Relaxed structures: Im-3m Ta(110) on I41/amd TiO2(101)

8 cells of Ta(110) on 3 of TiO2(101), with [1-11] along [1-1-1]; the film is strained by −0.5% and −4.8% in the plane and +3.0% along its normal. The learned potential PET-MAD placed the film on the substrate, for up to three pairs of terminations. DFT then relaxed up to 6 Å on each side of the interface, with the rest of the substrate held and the rest of the film rigid, and the same atoms of each slab alone.

The strained slab of Im-3m Ta(110) alone (Ta40), relaxed in r2SCAN+rVV10:
40
Lattice="1.8927 5.1208 0 -9.4633 5.1208 0 0 0 23.04" pbc="T T F"
Ta -1.377 2.071 6.791
Ta -6.109 4.631 6.791
Ta -3.27 4.631 6.791
Ta -0.431 4.631 6.791
Ta -8.002 7.191 6.791
Ta -5.163 7.191 6.791
Ta -2.324 7.192 6.791
Ta -7.055 9.752 6.791
Ta -0.431 0.79 9.133
Ta -5.162 3.351 9.133
Ta -2.324 3.351 9.133
Ta 0.516 3.351 9.133
Ta -7.055 5.911 9.133
Ta -4.216 5.911 9.133
Ta -1.377 5.911 9.133
Ta -6.109 8.472 9.133
Ta -1.377 2.07 11.521
Ta -6.109 4.63 11.521
Ta -3.27 4.63 11.521
Ta -0.431 4.63 11.521
Ta -8.002 7.191 11.521
Ta -5.163 7.191 11.521
Ta -2.324 7.191 11.521
Ta -7.055 9.751 11.521
Ta -0.429 0.793 13.939
Ta -5.16 3.353 13.939
Ta -2.321 3.353 13.939
Ta 0.517 3.353 13.939
Ta -7.053 5.914 13.939
Ta -4.214 5.914 13.939
Ta -1.375 5.914 13.939
Ta -6.107 8.474 13.939
Ta -1.373 2.075 16.225
Ta -6.105 4.636 16.225
Ta -3.266 4.636 16.225
Ta -0.427 4.636 16.225
Ta -7.997 7.196 16.225
Ta -5.158 7.196 16.225
Ta -2.319 7.196 16.225
Ta -7.051 9.757 16.225
